Relaxed structures: amorphous SiO2/HfO2 with an oxide layer of 75% Sn and 25% B

Each slab has the added oxide between SiO2 below and HfO2 above. Learned potentials melted, quenched and relaxed it. DFT then relaxed only its middle, for up to 12 steps.

A slab (B2Hf24O111Si24Sn6), relaxed in r2SCAN:
167
Lattice="10.5 0 0 0 10.5 0 0 0 29" pbc="T T F"
O 9.567 7.525 5.024
O 6.724 8.22 5.002
O 1.742 6.793 5.479
O 4.538 7.1 5.523
Si 8.147 7.855 5.792
Si 5.357 8.448 5.941
Si 0.199 6.823 6.002
O 7.968 3.675 6.172
O 10.166 5.298 6.251
Si 3.17 6.574 6.252
O 4.016 9.436 6.282
O 6.979 1.038 6.464
O 5.403 3.307 6.452
O 3.407 5.007 6.503
O 7.877 6.436 6.636
O 8.493 9.266 6.574
Si 6.842 2.643 6.8
Si 8.683 5.002 6.857
O 6.141 8.973 7.298
Si 7.304 10.127 7.285
Si 4.506 4.257 7.419
O 0.11 7.643 7.404
O 3.148 7.397 7.656
Si 3.329 9.028 7.731
O 1.824 9.548 7.98
O 5.345 5.358 8.332
O 6.963 2.756 8.41
O 3.683 3.305 8.43
O 8.854 4.557 8.431
Si 0.592 8.653 8.568
O 7.638 0.006 8.812
O 4.172 9.455 9.047
O 9.391 1.949 9.057
O 10.077 9.801 9.051
Si 8.331 3.192 9.152
Si 9.046 0.414 9.492
Si 5.18 5.911 9.866
O 1.041 7.776 9.855
Si 3.807 3.304 10.105
O 4.217 7.162 10.222
O 6.669 6.247 10.331
O 9.169 6.974 10.317
O 0.668 5.23 10.49
Si 4.205 8.762 10.509
O 4.511 4.66 10.619
O 2.327 3.245 10.743
O 8.035 3.181 10.745
Si 0.207 6.766 10.813
O 4.654 2.141 10.933
O 8.96 0.63 11.089
Si 7.914 6.625 11.263
O 5.55 9.134 11.302
Si 1.064 3.991 11.415
O 2.938 9.307 11.376
O 10.479 2.809 11.548
Si 9.011 2.183 11.612
O 8.365 5.413 12.231
O 7.599 7.87 12.237
O 0.34 6.944 12.395
Si 4.691 1.967 12.561
Si 6.417 8.879 12.643
Si 2.758 10.205 12.721
O 1.744 0.96 12.759
O 4.192 0.48 12.918
O 1.269 4.361 13.025
O 8.535 2.075 13.131
O 7.096 10.279 13.056
O 3.98 3.252 13.294
O 6.069 2.097 13.529
B 7.894 5.342 13.541
O 6.533 5.225 13.667
Si 7.416 1.138 13.812
O 5.549 8.251 13.858
O 2.339 9.208 13.916
Hf 1.765 2.504 13.991
Hf 0.237 5.976 14.188
O 2.467 6.809 14.198
B 1.768 8.051 14.322
O 8.846 5.466 14.503
Sn 5.464 3.956 14.671
O 0.151 2.247 14.933
O 0.558 7.861 14.914
O 7.827 0.887 15.326
O 3.027 2.049 15.398
Si 5.4 8.662 15.438
O 4.844 10.188 15.443
O 4.081 4.611 15.925
O 6.849 3.545 15.992
O 1.03 5.13 16.004
Sn 2.921 6.207 16.039
Sn 9.588 1.136 16.164
O 4.161 7.826 16.177
O 6.849 8.611 16.151
Hf 4.125 1.043 16.599
O 0.468 10.33 16.583
O 9.308 2.767 17.305
O 5.119 2.416 17.707
Hf 7.421 3.926 17.837
O 8.783 0.096 17.901
O 2.808 0.346 17.91
Sn 0.313 4.038 17.896
O 9.057 5.175 17.938
O 2.766 5.703 17.939
O 9.117 8.007 17.919
O 5.541 10.401 18.043
O 2.081 3.052 18.056
O 5.722 5.045 18.119
O 2.055 8.2 18.056
Sn 7.296 9.04 18.084
Hf 0.246 9.145 18.159
O 5.575 7.914 18.288
Hf 3.926 3.992 18.365
Hf 3.906 8.994 18.524
O 7.35 2.409 19.237
Hf 5.57 1.255 19.544
Hf 2.068 1.45 19.513
O 0.154 2.401 19.502
Hf 9.093 6.542 19.505
Sn 9.014 1.235 19.578
Hf 5.717 6.44 19.619
Hf 2.05 6.671 19.609
O 0.546 5.121 19.694
O 7.446 7.679 19.749
O 3.844 2.441 19.833
O 0.299 7.662 19.813
O 0.428 10.403 19.805
O 7.439 5.145 20.004
O 3.81 7.634 19.972
O 7.353 10.437 20.01
O 3.933 5.091 20.054
O 3.925 10.356 20.071
O 2.136 1.007 21.66
O 5.648 1.008 21.657
O 9.141 1.014 21.658
O 2.144 6.256 21.653
O 5.639 6.259 21.655
O 9.14 6.262 21.652
O 2.142 3.727 21.849
O 5.641 3.729 21.845
O 2.139 8.979 21.85
O 9.14 8.984 21.849
O 9.141 3.734 21.853
O 5.64 8.981 21.854
Hf 0.392 4.846 22.135
Hf 3.891 4.845 22.136
Hf 7.39 4.848 22.135
Hf 0.39 10.099 22.141
Hf 3.89 10.094 22.14
Hf 7.39 10.1 22.142
Hf 2.14 2.26 23.243
Hf 5.641 2.262 23.24
Hf 9.14 2.261 23.244
Hf 2.139 7.507 23.238
Hf 5.639 7.508 23.241
Hf 9.139 7.512 23.237
O 0.388 0.966 23.618
O 3.893 0.965 23.61
O 7.394 0.967 23.618
O 0.392 6.215 23.607
O 3.89 6.213 23.611
O 7.389 6.216 23.61
O 0.392 3.409 23.667
O 3.891 3.407 23.666
O 7.388 3.41 23.664
O 0.388 8.657 23.666
O 3.887 8.655 23.669
O 7.39 8.658 23.667

A slab (B2Hf24O111Si24Sn6), relaxed in r2SCAN:
167
Lattice="10.5 0 0 0 10.5 0 0 0 29" pbc="T T F"
O 8.241 4.316 5.062
O 5.349 4.508 5.195
O 0.232 5.026 5.182
O 10.277 2.437 5.584
O 2.716 5.594 5.596
O 0.695 7.567 5.652
Si 9.689 3.949 5.768
O 0.072 10.287 5.83
Si 6.854 4.629 5.877
O 8.18 1.117 6.024
Si 1.188 6.043 5.999
O 2.595 9.152 6.011
Si 3.985 4.705 6.121
O 5.634 1.477 6.244
Si 0.996 9.025 6.319
Si 9.772 1.103 6.382
O 3.477 3.138 6.359
O 6.851 6.189 6.387
O 5.046 8.304 6.824
Si 7.044 1.832 6.939
O 6.988 3.467 7.029
Si 4.295 1.884 7.056
Si 3.743 9.258 7.16
Si 5.669 6.847 7.326
O 3.729 0.395 7.374
O 9.613 4.097 7.395
O 4.532 5.652 7.371
O 0.929 5.877 7.61
O 0.747 9.041 7.929
O 9.845 1.242 8.034
O 7.288 1.22 8.435
O 4.702 2.615 8.441
Si 10.188 5.199 8.434
O 3.22 8.6 8.553
O 8.354 9.114 8.607
O 8.946 6.193 8.718
Si 8.624 0.301 8.845
O 6.398 7.083 8.751
Si 7.972 7.521 9.118
Si 1.757 8.988 9.198
O 2.773 3.815 9.531
O 0.217 4.542 9.801
Si 4.237 3.179 9.864
O 1.704 10.472 9.89
O 1.256 7.882 10.265
O 9.003 0.452 10.388
Si 1.626 4.282 10.541
O 5.233 4.208 10.577
O 8.021 7.571 10.725
O 4.08 2.012 10.994
Sn 2.932 0.533 11.28
O 2.072 5.618 11.312
O 4.065 9.434 11.341
O 1.464 3.095 11.639
Si 1.474 7.073 11.646
Si 9.052 0.702 11.977
O 5.983 6.406 12.069
Si 7.453 7.026 12.133
O 9.683 2.168 12.3
O 0.058 6.916 12.437
Sn 5.57 4.538 12.482
O 7.565 0.731 12.556
O 8.32 5.703 12.655
O 2.428 7.801 12.68
O 9.974 10.088 12.721
Si 3.586 8.908 12.804
Si 0.439 2.95 12.909
O 6.315 2.923 13.231
O 7.664 8.277 13.161
O 2.661 10.349 13.195
Si 9.755 5.846 13.393
O 10.493 4.418 13.472
O 4.715 8.359 13.719
Si 6.865 1.519 13.809
O 4.212 4.872 13.803
O 1.257 2.164 14.032
Sn 9.42 8.758 14.108
O 5.815 0.438 14.39
O 9.536 6.763 14.746
Sn 6.136 8.991 14.9
Sn 1.499 0.443 14.957
O 7.95 1.834 14.996
B 4.231 5.318 15.095
O 0.463 9.31 15.224
O 3.252 6.259 15.387
O 6.747 7.183 15.468
O 8.142 9.553 15.459
O 3.129 0.375 15.983
O 8.909 4.479 16.14
O 5.055 4.828 16.09
O 1.402 4.722 16.233
O 0.145 1.418 16.329
O 4.834 9.157 16.384
Hf 8.006 6.193 16.506
Hf 8.438 0.753 16.559
Si 2.257 6.033 16.635
Sn 10.476 3.491 16.73
B 3.997 10.131 16.735
O 1.314 7.232 17.126
O 6.917 0.43 17.756
O 9.072 2.372 17.948
O 3.311 5.845 17.92
O 9.105 7.122 17.889
O 4.08 0.01 18.102
Hf 5.118 4.732 18.093
O 9.387 10.062 18.143
O 6.844 5.901 18.209
O 1.456 10.023 18.218
O 1.095 2.989 18.326
O 4.002 2.983 18.282
Hf 0.245 8.377 18.348
O 6.512 3.285 18.627
Hf 0.335 1.143 18.67
Hf 5.426 1.498 18.741
Hf 8.159 2.938 19.734
Hf 8.079 6.764 19.69
O 6.933 8.395 19.725
Hf 2.933 9.943 19.742
Hf 7.961 10.028 19.737
Hf 2.602 3.187 19.773
Hf 2.85 6.516 19.844
O 1.592 8.102 19.789
O 1.752 1.281 20.064
O 8.868 4.801 20.062
O 1.692 4.922 20.07
O 4.365 4.931 20.117
O 9.48 8.31 20.144
O 6.904 1.248 20.154
O 9.484 1.287 20.218
O 4.068 8.292 20.218
O 4.234 1.182 20.288
O 8.293 3.047 21.864
O 3.044 3.053 21.863
O 3.043 6.548 21.863
O 8.293 6.551 21.863
O 3.042 10.047 21.862
O 8.292 10.049 21.864
O 0.323 3.048 22.059
O 5.572 3.048 22.061
O 0.321 6.544 22.06
O 5.572 6.55 22.058
O 0.319 10.047 22.06
O 5.573 10.049 22.06
Hf 4.46 1.298 22.344
Hf 9.708 1.298 22.346
Hf 4.458 4.799 22.346
Hf 9.708 4.796 22.346
Hf 4.458 8.299 22.345
Hf 9.707 8.295 22.345
Hf 1.796 3.047 23.449
Hf 7.045 3.048 23.45
Hf 1.795 6.545 23.449
Hf 7.044 6.548 23.448
Hf 1.794 10.046 23.447
Hf 7.046 10.048 23.451
O 3.092 1.299 23.815
O 8.343 1.301 23.821
O 3.092 4.801 23.822
O 8.339 4.799 23.818
O 3.093 8.298 23.82
O 8.343 8.298 23.822
O 0.651 1.298 23.872
O 5.9 1.298 23.875
O 0.649 4.796 23.876
O 5.899 4.8 23.873
O 0.651 8.296 23.87
O 5.901 8.3 23.872

A slab (B2Hf24O111Si24Sn6), relaxed in r2SCAN:
167
Lattice="10.5 0 0 0 10.5 0 0 0 29" pbc="T T F"
O 6.974 1.133 5.155
O 4.211 0.313 5.336
O 9.504 0.503 5.346
O 8.792 3.213 5.345
O 1.548 0.157 5.38
Si 8.408 1.641 5.744
O 10.424 8.464 5.873
Si 5.689 0.572 6.006
O 9.564 5.928 5.994
Si 0.152 10.073 6.039
Si 2.854 0.858 6.052
O 3.076 2.492 6.127
Si 8.686 4.574 6.29
O 7.142 5.053 6.272
O 6.045 9.573 6.5
Si 9.586 7.378 6.771
O 4.683 4.481 6.889
O 8.088 7.968 6.87
O 5.433 1.809 7.043
Si 4.251 2.934 7.188
Si 5.97 5.375 7.336
O 8.391 1.663 7.379
O 5.741 6.997 7.415
Si 6.633 8.383 7.413
O 2.651 0.529 7.662
O 0.504 2.255 7.717
O 0.215 10.229 7.674
O 9.149 4.119 7.784
Si 9.465 2.589 8.181
Si 1.196 0.878 8.296
O 10.138 7.206 8.304
O 3.826 2.789 8.728
O 6.43 4.784 8.772
O 6.766 9.087 8.855
O 9.742 2.878 9.798
Si 0.215 7.069 9.781
O 1.114 0.442 9.868
O 1.785 3.904 9.975
Si 3.31 3.392 10.113
O 1.842 7.136 10.062
O 5.339 0.531 10.196
Si 6.045 4.601 10.337
O 10.235 5.581 10.279
Si 6.47 9.836 10.255
O 10.181 8.491 10.431
Si 0.225 4.032 10.479
O 4.409 4.51 10.515
O 7.871 10.495 10.704
O 6.811 3.23 10.778
Si 0.527 9.82 10.931
O 3.349 2.152 11.177
O 6.523 5.748 11.374
Si 4.564 1.111 11.527
O 6.013 8.849 11.456
Si 2.291 7.624 11.564
O 1.728 9.135 11.759
O 10.114 0.153 11.963
O 3.839 7.706 11.954
O 0.25 3.756 12.069
Si 8.511 0.174 12.185
Si 6.943 2.704 12.325
O 4.019 10.335 12.322
O 5.563 1.88 12.543
Si 4.781 8.911 12.52
O 1.637 6.553 12.583
O 8.153 1.689 12.652
Si 6.538 5.531 13.013
O 8.064 9.523 13.203
O 7.116 4.008 13.258
Sn 1.138 2.762 13.43
O 1.673 0.912 13.531
O 4.985 5.508 13.487
O 7.512 6.58 13.71
B 1.068 6.7 13.843
O 10.42 7.399 13.953
O 5.113 8.811 14.096
O 2.744 3.516 14.344
Sn 8.631 8.049 14.375
O 10.167 2.791 14.701
Sn 3.605 5.485 14.837
O 1.724 6.106 14.887
Sn 1.037 10.336 15.048
O 2.466 9.05 15.257
O 5.368 2.631 15.397
O 9.718 9.682 15.386
Hf 4.297 8.977 15.915
Hf 3.484 2.48 15.992
O 4.511 6.903 15.992
O 7.466 0.946 16.09
Sn 9.515 3.805 16.162
O 7.829 8.056 16.212
O 1.584 1.319 16.288
Si 6.653 2.317 16.296
O 7.597 3.609 16.308
O 4.221 0.554 16.371
O 9.434 5.68 16.529
O 3.763 4.542 16.611
Hf 8.303 9.918 17.018
O 5.852 9.558 17.644
O 10.298 2.959 17.808
O 9.93 0.245 17.885
O 6.112 2.23 17.907
Hf 8.359 6.593 17.899
O 3.359 8.04 17.863
O 3.085 2.457 18.021
Hf 4.337 6.257 17.961
O 9.658 8.092 17.999
O 6.305 6.874 18.167
Hf 1.107 1.154 18.305
Hf 4.707 0.681 18.385
O 2.801 0.051 18.48
O 8.009 4.689 18.991
O 2.422 5.446 18.958
O 7.868 9.866 19.142
O 4.871 4.626 19.235
O 0.068 5.446 19.301
B 1.256 6.084 19.364
Hf 6.5 3.423 19.543
Hf 6.242 8.512 19.488
Hf 3.143 3.599 19.609
Hf 9.723 3.646 19.597
Hf 2.861 8.89 19.61
Sn 9.688 9.119 19.665
O 0.954 9.994 19.846
O 4.724 9.885 19.935
O 1.148 2.517 19.967
O 1.327 7.323 19.978
O 4.523 7.344 20.042
O 8.126 7.475 20.041
O 4.689 2.19 20.068
O 8.174 2.346 20.087
O 2.88 3.396 21.702
O 6.391 3.394 21.705
O 9.887 3.396 21.705
O 2.883 8.643 21.697
O 6.391 8.643 21.699
O 9.886 8.644 21.698
O 2.882 0.867 21.897
O 6.387 0.866 21.894
O 9.884 0.867 21.899
O 2.886 6.116 21.898
O 6.384 6.114 21.893
O 9.883 6.115 21.898
Hf 1.133 1.983 22.189
Hf 4.634 1.98 22.181
Hf 8.136 1.984 22.186
Hf 1.133 7.23 22.179
Hf 4.635 7.23 22.182
Hf 8.134 7.232 22.18
Hf 2.883 4.644 23.289
Hf 6.384 4.646 23.288
Hf 9.883 4.645 23.291
Hf 2.883 9.891 23.284
Hf 6.386 9.895 23.284
Hf 9.884 9.892 23.285
O 1.133 0.538 23.715
O 4.635 0.539 23.707
O 8.134 0.541 23.713
O 1.136 3.348 23.665
O 4.631 3.349 23.653
O 8.139 3.35 23.663
O 1.133 5.792 23.712
O 4.636 5.792 23.715
O 8.13 5.793 23.712
O 1.137 8.595 23.654
O 4.635 8.598 23.652
O 8.137 8.598 23.655

A slab (B2Hf24O111Si24Sn6), relaxed in r2SCAN:
167
Lattice="10.5 0 0 0 10.5 0 0 0 29" pbc="T T F"
O 3.003 5.303 5.051
O 2.218 7.992 5.085
O 0.328 6.162 5.284
O 0.389 10.054 5.321
O 3.007 0.001 5.614
O 3.948 2.685 5.605
Si 1.937 6.441 5.589
O 8.006 0.011 5.742
O 5.602 4.932 5.831
O 9.13 8.247 5.81
Si 1.809 9.397 5.847
Si 4.059 4.326 5.897
O 8.254 5.712 6.049
Si 9.46 9.825 6.105
Si 9.542 6.713 6.162
Si 3.913 1.186 6.324
O 5.473 0.71 6.48
Si 6.841 5.403 6.829
Si 6.946 0.243 6.986
O 2.064 6.485 7.214
O 3.537 4.511 7.378
O 1.465 8.93 7.409
O 9.767 10.467 7.595
O 6.519 6.773 7.652
O 10.076 6.903 7.689
O 3.166 1.264 7.769
O 7.665 1.368 7.937
O 7.048 4.171 7.884
O 6.835 9.361 7.856
Si 1.074 7.456 8.05
Si 9.141 1.09 8.611
Si 6.793 7.977 8.711
O 10.055 2.446 8.847
Si 3.397 4.919 8.932
Si 2.891 0.338 9.169
O 1.881 4.299 9.283
O 3.655 9.372 9.281
Si 6.39 4.076 9.388
O 3.619 6.492 9.389
O 4.777 4.226 9.524
O 8.162 7.732 9.477
O 1.341 10.394 9.548
O 1.401 7.679 9.61
Si 0.465 3.521 9.75
O 5.697 7.99 9.853
Si 4.108 7.939 10.032
O 8.882 0.497 10.085
O 6.817 2.717 10.172
O 9.906 4.683 10.191
O 7.198 5.241 10.201
O 3.25 1.346 10.399
Si 1.031 9.049 10.429
O 10.015 8.743 10.734
O 0.959 2.639 11
Si 8.645 7.98 10.986
Si 8.579 5.072 11.05
Si 8.639 0.132 11.641
Si 2.367 2.088 11.571
O 3.863 8.009 11.623
O 8.79 6.542 11.736
Si 7.125 2.695 11.773
O 7.875 9.171 11.784
O 1.629 9.254 11.906
O 3.239 3.315 12.141
O 8.264 3.848 12.091
O 7.644 1.256 12.24
O 9.978 0.233 12.53
O 5.804 3.042 12.576
O 1.979 1.114 12.795
Si 0.988 10.341 12.965
Si 4.394 3.359 13.276
Sn 4.589 8.408 13.398
O 5.781 6.896 13.569
O 4.508 4.892 13.816
O 5.835 9.873 13.775
B 5.631 5.634 13.983
O 4.061 2.308 14.427
O 1.022 9.741 14.421
O 6.775 5.083 14.573
B 7.916 5.855 14.814
O 9.053 5.046 14.887
O 3.434 8.365 14.947
O 6.831 2.017 15.212
O 8.075 7.099 15.259
O 9.856 2.169 15.406
Sn 6.496 0.104 15.451
Sn 8.268 3.28 15.518
Hf 2.039 9.226 16.04
Hf 3.689 2.299 16.353
Hf 9.74 6.657 16.423
O 4.754 0.226 16.465
O 1.949 0.703 16.485
O 0.591 8.008 16.497
O 2.063 3.355 16.576
O 7.793 9.887 16.736
Sn 0.577 2.059 16.91
O 4.69 3.896 16.932
O 0.377 5.177 16.957
O 8.028 4.061 17.289
O 9.529 1.489 18.224
O 2.889 9.087 18.201
O 2.955 6.295 18.278
O 9.061 6.69 18.296
O 3.565 1.557 18.379
Hf 4.627 5.009 18.497
O 6.268 6.281 18.506
Sn 4.536 10.333 18.45
Hf 1.291 4.889 18.607
Hf 8.381 10.31 18.6
O 6.386 0.658 18.712
O 1.087 2.81 18.815
Hf 7.934 4.913 19.019
O 10.087 9.302 19.083
O 5.929 3.829 19.409
O 3.08 4.12 19.629
O 10.038 4.519 19.589
Hf 2.95 7.636 19.705
O 7.761 8.765 19.824
O 4.788 8.865 19.804
Hf 9.637 7.668 19.964
Hf 2.756 2.224 20.08
Hf 9.875 2.443 20.063
Sn 6.266 7.524 20.12
Hf 6.459 2.097 20.161
O 1.093 6.762 20.161
O 8.074 3.379 20.331
O 8.249 0.965 20.504
O 4.513 6.433 20.508
O 4.555 1.26 20.639
O 7.977 6.346 20.623
O 1.052 1.256 20.672
O 2.815 2.34 22.233
O 6.312 2.341 22.23
O 9.814 2.342 22.23
O 2.816 7.588 22.217
O 6.319 7.591 22.216
O 9.822 7.588 22.214
O 2.819 5.058 22.416
O 6.317 5.061 22.409
O 9.818 5.061 22.414
O 2.817 10.313 22.421
O 6.316 10.315 22.425
O 9.819 10.315 22.418
Hf 1.067 0.929 22.712
Hf 4.566 0.93 22.717
Hf 8.068 0.93 22.714
Hf 1.069 6.176 22.697
Hf 4.568 6.177 22.695
Hf 8.068 6.179 22.695
Hf 2.818 3.593 23.815
Hf 6.317 3.596 23.81
Hf 9.816 3.594 23.812
Hf 2.817 8.837 23.805
Hf 6.318 8.839 23.806
Hf 9.819 8.837 23.802
O 1.063 2.295 24.187
O 4.569 2.298 24.19
O 8.065 2.3 24.186
O 1.068 4.738 24.23
O 4.569 4.742 24.231
O 8.064 4.744 24.229
O 1.067 7.54 24.173
O 4.571 7.545 24.168
O 8.07 7.546 24.168
O 1.067 9.982 24.234
O 4.564 9.985 24.24
O 8.07 9.986 24.235

A slab (B2Hf24O111Si24Sn6), relaxed in r2SCAN:
167
Lattice="10.5 0 0 0 10.5 0 0 0 29" pbc="T T F"
O 7.656 1.917 5.33
O 2.867 2.865 5.295
O 5.545 3.432 5.261
O 0.218 3.483 5.256
O 0.972 0.906 5.393
O 0.403 8.743 5.45
O 8.999 10.304 5.45
O 10.279 6.094 5.567
O 8.203 4.44 5.666
Si 1.363 2.436 5.783
Si 7.058 3.302 5.878
Si 9.795 4.607 6.017
O 2.228 7.192 5.979
Si 0.024 10.211 5.971
Si 4.264 2.882 6.141
Si 7.805 0.562 6.195
Si 0.621 7.326 6.19
O 6.435 10.212 6.191
O 4.045 9.175 6.44
O 4.459 1.349 6.669
Si 3.308 7.849 6.988
Si 5.028 10.358 6.973
O 4.31 6.599 7.278
O 1.403 2.57 7.405
O 6.815 3.069 7.449
O 4.238 3.925 7.398
O 10.083 4.404 7.628
O 0.079 10.281 7.609
O 8.265 0.832 7.74
O 2.075 5.135 7.81
O 0.199 7.421 7.775
Si 3.682 5.298 8.032
Si 1.043 3.939 8.205
O 2.537 8.238 8.377
O 5.268 10.115 8.552
Si 9.358 0.05 8.661
Si 6.848 3.379 9.015
Si 1.128 7.796 9.096
O 6.287 4.882 9.337
O 8.738 9.202 9.344
O 8.371 3.409 9.581
O 3.771 5.671 9.621
O 1.083 3.539 9.731
O 9.913 1.053 9.775
O 5.948 2.267 9.777
O 1.176 6.446 10.008
O 4.698 8.142 10.043
Si 5.25 9.648 10.08
O 7.443 7.015 10.233
O 0.758 8.932 10.224
Si 7.948 8.515 10.594
O 3.549 2.873 10.65
Si 6.68 5.676 10.708
Si 4.123 6.805 10.724
O 4.436 0.331 10.835
O 6.694 9.519 10.829
Si 4.838 1.913 10.905
Si 2.022 3.184 11.006
Si 8.807 3.965 11.046
O 9.824 5.191 11.135
Si 10.306 1.463 11.26
Si 0.802 5.76 11.43
O 1.361 1.79 11.503
O 7.444 4.604 11.647
O 5.344 6.064 11.581
O 9.454 2.709 11.79
O 3.058 7.295 11.777
O 1.797 4.537 11.879
O 8.838 8.307 11.963
O 9.912 0.225 12.245
Sn 0.33 8.817 12.186
O 5.446 2.228 12.354
O 0.706 6.844 12.663
O 1.807 9.176 13.515
O 7.11 6.399 13.626
Sn 2.8 7.4 13.753
O 2.694 2.081 13.857
O 8.182 2.276 13.922
O 3.451 5.553 14.015
Sn 8.942 0.478 14.072
Sn 4.642 2.248 14.119
Sn 5.378 5.727 14.083
O 7.342 9.706 14.119
Sn 8.22 7.86 14.287
O 9.882 9.157 14.28
O 4.786 7.88 14.399
O 5.443 3.874 14.844
O 0.282 1.071 14.86
O 5.078 0.633 15.091
Si 1.745 1.792 15.149
B 8.021 2.664 15.214
O 9.347 6.862 15.509
O 2.154 7.706 15.633
Hf 5.661 9.315 15.567
O 8.073 3.888 15.709
Hf 1.014 9.35 15.668
O 2.346 0.443 15.913
O 7.863 1.482 16.04
O 1.964 3.057 16.128
O 7.176 8.171 16.268
O 4.381 9.017 17.077
O 10.013 9.049 17.126
B 7.215 1.491 17.252
O 4.49 5.609 17.276
Hf 8.753 7.35 17.342
O 9.969 2.572 17.371
O 4.112 2.14 17.539
Hf 3.09 3.983 17.494
O 2.014 5.69 17.473
O 9.94 5.67 17.545
Hf 8.734 4.078 17.586
O 1.956 9.134 17.608
O 6.41 0.527 17.703
Hf 3.077 7.373 17.728
Hf 3.358 0.2 17.75
O 7.203 2.665 18.06
O 7.396 5.836 18.148
O 1.718 0.685 18.809
Hf 5.486 1.998 19.035
Hf 0.344 2.113 19.044
O 1.778 3.733 19.011
Hf 5.587 5.733 18.952
Hf 0.417 9.216 19.024
Hf 0.71 5.602 19.062
O 1.676 7.405 19.265
O 9.585 7.591 19.348
O 4.67 3.926 19.359
O 4.402 7.254 19.352
O 4.367 0.435 19.497
O 9.742 0.393 19.502
O 9.655 3.962 19.532
O 0.359 2.171 21.138
O 5.608 2.171 21.136
O 0.361 5.672 21.139
O 5.611 5.673 21.138
O 0.36 9.171 21.137
O 5.61 9.171 21.138
O 3.081 2.169 21.332
O 8.332 2.169 21.331
O 3.081 5.668 21.333
O 8.332 5.668 21.333
O 3.082 9.167 21.333
O 8.331 9.168 21.333
Hf 4.195 0.418 21.62
Hf 9.445 0.418 21.62
Hf 4.195 3.918 21.621
Hf 9.447 3.918 21.621
Hf 4.196 7.418 21.622
Hf 9.446 7.419 21.621
Hf 1.609 2.167 22.721
Hf 6.859 2.167 22.721
Hf 1.609 5.666 22.724
Hf 6.86 5.666 22.723
Hf 1.61 9.165 22.723
Hf 6.86 9.166 22.721
O 0.314 0.42 23.095
O 2.755 0.416 23.143
O 5.563 0.422 23.094
O 8.005 0.416 23.144
O 0.313 3.92 23.095
O 2.755 3.917 23.147
O 5.564 3.921 23.093
O 8.005 3.917 23.146
O 0.313 7.422 23.097
O 2.754 7.414 23.146
O 5.563 7.421 23.097
O 8.004 7.416 23.145
